Relaxed structures from a DFT study of the reaction PH3(g) → PH2* + H* (dissociative adsorption) at the two atoms of one dimer (bare Si and bare Si) on clean Si(001)-2×1, with one As atom in the nearest like top site that isn't bonded to the site

They can include metastable forms and reference structures, such as a clean host or a free molecule. Learned potentials proposed many of the starting structures, and made any amorphous part.

A slab (AsH35PSi111, net moment 1 μB), relaxed in r2SCAN+rVV10 with the first 64 atoms held:
148
Lattice="15.3748 0 0 0 15.3748 0 0 0 25" pbc="T T F"
H 1.922 0.789 6
H 5.766 0.789 6
H 9.609 0.789 6
H 13.453 0.789 6
H 1.922 3.055 6
H 5.766 3.055 6
H 9.609 3.055 6
H 13.453 3.055 6
H 1.922 4.633 6
H 5.766 4.633 6
H 9.609 4.633 6
H 13.453 4.633 6
H 1.922 6.899 6
H 5.766 6.899 6
H 9.609 6.899 6
H 13.453 6.899 6
H 1.922 8.476 6
H 5.766 8.476 6
H 9.609 8.476 6
H 13.453 8.476 6
H 1.922 10.742 6
H 5.766 10.742 6
H 9.609 10.742 6
H 13.453 10.742 6
H 1.922 12.32 6
H 5.766 12.32 6
H 9.609 12.32 6
H 13.453 12.32 6
H 1.922 14.586 6
H 5.766 14.586 6
H 9.609 14.586 6
H 13.453 14.586 6
Si 1.922 1.922 6.968
Si 5.766 1.922 6.968
Si 9.609 1.922 6.968
Si 13.453 1.922 6.968
Si 1.922 5.766 6.968
Si 5.766 5.766 6.968
Si 9.609 5.766 6.968
Si 13.453 5.766 6.968
Si 1.922 9.609 6.968
Si 5.766 9.609 6.968
Si 9.609 9.609 6.968
Si 13.453 9.609 6.968
Si 1.922 13.453 6.968
Si 5.766 13.453 6.968
Si 9.609 13.453 6.968
Si 13.453 13.453 6.968
Si 0 1.922 8.327
Si 3.844 1.922 8.327
Si 7.687 1.922 8.327
Si 11.531 1.922 8.327
Si 0 5.766 8.327
Si 3.844 5.766 8.327
Si 7.687 5.766 8.327
Si 11.531 5.766 8.327
Si 0 9.609 8.327
Si 3.844 9.609 8.327
Si 7.687 9.609 8.327
Si 11.531 9.609 8.327
Si 0 13.453 8.327
Si 3.844 13.453 8.327
Si 7.687 13.453 8.327
Si 11.531 13.453 8.327
Si 3.868 0 9.686
Si 7.628 0.001 9.686
Si 15.319 -0.001 9.684
Si 3.905 3.844 9.677
Si 7.661 3.844 9.678
Si 11.593 3.844 9.673
Si 15.361 3.844 9.685
Si 3.868 7.688 9.686
Si 7.628 7.687 9.686
Si 11.548 7.69 9.686
Si 15.319 7.688 9.684
Si 3.901 11.531 9.682
Si 7.669 11.531 9.685
Si 11.592 11.531 9.684
Si 15.354 11.531 9.688
Si 11.548 15.372 9.686
Si 1.901 0 10.944
Si 1.954 3.844 10.941
Si 9.636 3.844 10.918
Si 1.902 7.687 10.944
Si 1.946 11.531 10.945
Si 9.637 11.531 10.943
Si 9.584 7.69 10.951
Si 9.584 15.372 10.951
Si 5.743 0.009 11.148
Si 5.784 3.844 11.137
Si 13.475 3.844 11.132
Si 5.743 7.679 11.148
Si 13.427 7.696 11.139
Si 5.789 11.531 11.138
Si 13.476 11.531 11.15
Si 13.428 15.367 11.139
Si 9.578 1.936 12.246
Si 9.578 5.752 12.246
Si 1.927 1.918 12.261
Si 1.927 5.769 12.262
Si 1.918 9.609 12.27
Si 9.602 9.614 12.277
Si 9.602 13.448 12.277
Si 1.917 13.453 12.271
Si 13.469 1.921 12.535
Si 13.469 5.767 12.535
Si 5.755 9.609 12.544
Si 5.755 13.453 12.544
Si 5.764 1.935 12.559
Si 5.764 5.753 12.559
Si 13.446 9.61 12.564
Si 13.446 13.452 12.563
Si 0.132 1.825 13.767
Si 7.82 1.909 13.775
Si 11.418 1.946 13.752
Si 3.731 2.048 13.809
Si 3.731 5.64 13.809
Si 11.418 5.743 13.752
Si 7.82 5.779 13.776
Si 0.132 5.862 13.768
Si 0.105 9.502 13.811
Si 7.775 9.501 13.801
Si 3.732 9.715 13.804
Si 11.413 9.729 13.82
Si 3.732 13.349 13.804
Si 11.413 13.334 13.821
Si 0.104 13.56 13.812
Si 7.775 13.561 13.802
Si 2.861 0.014 14.526
Si 2.862 7.674 14.526
Si 10.477 7.723 14.534
Si 1 11.531 14.542
Si 10.478 15.34 14.534
Si 8.654 11.531 14.551
Si 0.868 3.843 14.752
Si 10.638 3.844 14.897
Si 0.635 0.016 15.241
Si 8.264 0.046 15.203
As 8.232 3.844 15.183
Si 8.263 7.642 15.203
Si 0.636 7.671 15.241
Si 3.225 3.844 15.313
Si 3.222 11.532 15.264
Si 10.878 11.532 15.278
P 15.301 3.843 16.841
H 13.892 3.842 16.912
H 0.261 2.745 17.654
H 0.26 4.94 17.655

A slab (AsH35PSi111, net moment 1 μB), relaxed in r2SCAN+rVV10 with the first 64 atoms held:
148
Lattice="15.3748 0 0 0 15.3748 0 0 0 25" pbc="T T F"
H 1.922 0.789 6
H 5.766 0.789 6
H 9.609 0.789 6
H 13.453 0.789 6
H 1.922 3.055 6
H 5.766 3.055 6
H 9.609 3.055 6
H 13.453 3.055 6
H 1.922 4.633 6
H 5.766 4.633 6
H 9.609 4.633 6
H 13.453 4.633 6
H 1.922 6.899 6
H 5.766 6.899 6
H 9.609 6.899 6
H 13.453 6.899 6
H 1.922 8.476 6
H 5.766 8.476 6
H 9.609 8.476 6
H 13.453 8.476 6
H 1.922 10.742 6
H 5.766 10.742 6
H 9.609 10.742 6
H 13.453 10.742 6
H 1.922 12.32 6
H 5.766 12.32 6
H 9.609 12.32 6
H 13.453 12.32 6
H 1.922 14.586 6
H 5.766 14.586 6
H 9.609 14.586 6
H 13.453 14.586 6
Si 1.922 1.922 6.968
Si 5.766 1.922 6.968
Si 9.609 1.922 6.968
Si 13.453 1.922 6.968
Si 1.922 5.766 6.968
Si 5.766 5.766 6.968
Si 9.609 5.766 6.968
Si 13.453 5.766 6.968
Si 1.922 9.609 6.968
Si 5.766 9.609 6.968
Si 9.609 9.609 6.968
Si 13.453 9.609 6.968
Si 1.922 13.453 6.968
Si 5.766 13.453 6.968
Si 9.609 13.453 6.968
Si 13.453 13.453 6.968
Si 0 1.922 8.327
Si 3.844 1.922 8.327
Si 7.687 1.922 8.327
Si 11.531 1.922 8.327
Si 0 5.766 8.327
Si 3.844 5.766 8.327
Si 7.687 5.766 8.327
Si 11.531 5.766 8.327
Si 0 9.609 8.327
Si 3.844 9.609 8.327
Si 7.687 9.609 8.327
Si 11.531 9.609 8.327
Si 0 13.453 8.327
Si 3.844 13.453 8.327
Si 7.687 13.453 8.327
Si 11.531 13.453 8.327
Si 3.867 0.001 9.688
Si 7.636 0 9.688
Si 11.549 0 9.685
Si 15.313 -0.001 9.683
Si 3.906 3.844 9.679
Si 7.663 3.844 9.679
Si 11.589 3.844 9.677
Si 15.358 3.844 9.686
Si 3.868 7.686 9.688
Si 7.636 7.687 9.688
Si 11.549 7.687 9.685
Si 15.313 7.689 9.683
Si 3.905 11.531 9.678
Si 7.672 11.531 9.682
Si 11.592 11.531 9.681
Si 15.352 11.531 9.688
Si 1.894 -0.001 10.94
Si 1.953 3.844 10.941
Si 9.632 3.844 10.927
Si 1.894 7.688 10.94
Si 1.95 11.531 10.936
Si 9.639 11.531 10.94
Si 9.592 0 10.956
Si 9.592 7.687 10.956
Si 5.747 0.008 11.147
Si 5.787 3.844 11.138
Si 13.473 3.844 11.136
Si 5.747 7.68 11.147
Si 13.425 7.697 11.14
Si 5.79 11.531 11.132
Si 13.474 11.531 11.147
Si 13.425 15.366 11.14
Si 1.923 1.921 12.268
Si 9.58 1.935 12.254
Si 1.923 5.767 12.269
Si 9.58 5.752 12.254
Si 1.917 9.612 12.265
Si 9.607 9.611 12.266
Si 1.917 13.45 12.266
Si 9.607 13.451 12.267
Si 13.459 1.921 12.538
Si 13.458 5.768 12.538
Si 5.766 9.611 12.539
Si 5.766 13.451 12.539
Si 5.779 1.933 12.559
Si 5.779 5.755 12.559
Si 13.432 9.613 12.562
Si 13.432 13.45 12.561
Si 0.105 1.812 13.802
Si 7.824 1.907 13.788
Si 11.413 1.948 13.763
Si 3.743 2.032 13.802
Si 3.743 5.657 13.801
Si 11.413 5.74 13.764
Si 7.825 5.78 13.788
Si 0.105 5.874 13.802
Si 0.099 9.506 13.802
Si 7.805 9.519 13.762
Si 3.74 9.716 13.793
Si 11.402 9.747 13.824
Si 3.74 13.348 13.793
Si 11.402 13.316 13.824
Si 7.805 13.543 13.762
Si 0.099 13.555 13.802
Si 2.858 0.003 14.531
Si 0.986 3.843 14.536
Si 2.857 7.686 14.53
Si 10.485 7.732 14.527
Si 0.985 11.53 14.548
Si 10.485 15.33 14.527
Si 8.542 11.531 14.769
Si 10.643 3.844 14.919
Si 8.268 0.023 15.184
As 8.235 3.844 15.19
Si 8.268 7.664 15.184
Si 3.208 3.845 15.257
Si 0.633 7.69 15.256
Si 3.223 11.532 15.257
Si 10.9 11.531 15.336
Si 0.633 15.371 15.255
H 6.062 11.527 16.728
P 7.474 11.527 16.794
H 7.74 10.426 17.629
H 7.741 12.622 17.635

A slab (AsH35PSi111, net moment 1 μB), relaxed in r2SCAN+rVV10 with the first 64 atoms held:
148
Lattice="15.3748 0 0 0 15.3748 0 0 0 25" pbc="T T F"
H 1.922 0.789 6
H 5.766 0.789 6
H 9.609 0.789 6
H 13.453 0.789 6
H 1.922 3.055 6
H 5.766 3.055 6
H 9.609 3.055 6
H 13.453 3.055 6
H 1.922 4.633 6
H 5.766 4.633 6
H 9.609 4.633 6
H 13.453 4.633 6
H 1.922 6.899 6
H 5.766 6.899 6
H 9.609 6.899 6
H 13.453 6.899 6
H 1.922 8.476 6
H 5.766 8.476 6
H 9.609 8.476 6
H 13.453 8.476 6
H 1.922 10.742 6
H 5.766 10.742 6
H 9.609 10.742 6
H 13.453 10.742 6
H 1.922 12.32 6
H 5.766 12.32 6
H 9.609 12.32 6
H 13.453 12.32 6
H 1.922 14.586 6
H 5.766 14.586 6
H 9.609 14.586 6
H 13.453 14.586 6
Si 1.922 1.922 6.968
Si 5.766 1.922 6.968
Si 9.609 1.922 6.968
Si 13.453 1.922 6.968
Si 1.922 5.766 6.968
Si 5.766 5.766 6.968
Si 9.609 5.766 6.968
Si 13.453 5.766 6.968
Si 1.922 9.609 6.968
Si 5.766 9.609 6.968
Si 9.609 9.609 6.968
Si 13.453 9.609 6.968
Si 1.922 13.453 6.968
Si 5.766 13.453 6.968
Si 9.609 13.453 6.968
Si 13.453 13.453 6.968
Si 0 1.922 8.327
Si 3.844 1.922 8.327
Si 7.687 1.922 8.327
Si 11.531 1.922 8.327
Si 0 5.766 8.327
Si 3.844 5.766 8.327
Si 7.687 5.766 8.327
Si 11.531 5.766 8.327
Si 0 9.609 8.327
Si 3.844 9.609 8.327
Si 7.687 9.609 8.327
Si 11.531 9.609 8.327
Si 0 13.453 8.327
Si 3.844 13.453 8.327
Si 7.687 13.453 8.327
Si 11.531 13.453 8.327
Si 3.867 0.001 9.692
Si 7.631 0.001 9.684
Si 11.547 -0.001 9.687
Si 15.316 -0.001 9.681
Si 3.895 3.842 9.678
Si 7.664 3.842 9.678
Si 11.588 3.842 9.675
Si 15.35 3.843 9.686
Si 3.869 7.686 9.688
Si 7.639 7.686 9.683
Si 11.562 7.689 9.681
Si 15.327 7.688 9.686
Si 3.895 11.534 9.68
Si 7.67 11.533 9.684
Si 11.58 11.532 9.688
Si 15.343 11.532 9.688
Si 1.893 0 10.945
Si 1.942 3.841 10.943
Si 9.633 3.843 10.928
Si 9.598 7.686 10.938
Si 1.938 11.533 10.94
Si 9.583 0.003 10.951
Si 1.907 7.687 10.955
Si 9.628 11.531 10.96
Si 5.782 3.834 11.126
Si 13.466 3.846 11.138
Si 5.754 7.681 11.141
Si 13.442 7.692 11.141
Si 5.787 11.543 11.128
Si 13.431 15.369 11.138
Si 5.751 0.009 11.151
Si 13.463 11.528 11.151
Si 9.657 5.756 12.237
Si 1.929 1.921 12.273
Si 9.589 1.935 12.253
Si 1.955 5.76 12.272
Si 1.948 9.614 12.27
Si 9.665 9.601 12.265
Si 1.923 13.452 12.271
Si 9.605 13.459 12.285
Si 13.469 1.92 12.537
Si 5.766 5.745 12.539
Si 13.415 5.765 12.544
Si 5.745 9.621 12.526
Si 5.787 1.934 12.564
Si 13.401 9.607 12.564
Si 5.772 13.456 12.552
Si 13.452 13.454 12.559
Si 7.843 5.685 13.7
Si 7.791 9.596 13.73
Si 0.112 1.801 13.813
Si 7.84 1.909 13.79
Si 3.752 2.025 13.805
Si 11.427 1.959 13.758
Si 3.743 5.658 13.799
Si 0.089 5.782 13.763
Si 11.393 5.872 13.806
Si 0.085 9.594 13.765
Si 11.384 9.562 13.849
Si 3.733 9.718 13.798
Si 3.744 13.354 13.802
Si 11.425 13.35 13.82
Si 0.108 13.57 13.814
Si 7.789 13.585 13.823
Si 2.86 0.003 14.536
Si 1.036 3.804 14.546
Si 1.038 11.57 14.547
Si 8.727 11.574 14.549
Si 10.497 15.356 14.549
Si 3.167 7.687 14.827
Si 8.652 7.65 14.761
Si 10.721 3.888 14.889
Si 0.854 7.688 14.882
Si 8.28 0.06 15.233
As 8.298 3.846 15.185
Si 10.935 11.486 15.193
Si 3.253 3.838 15.262
Si 10.989 7.694 15.292
Si 3.258 11.54 15.263
Si 0.636 15.373 15.275
H 6.157 7.608 16.752
P 7.568 7.604 16.783
H 7.84 6.474 17.576
H 7.849 8.66 17.669
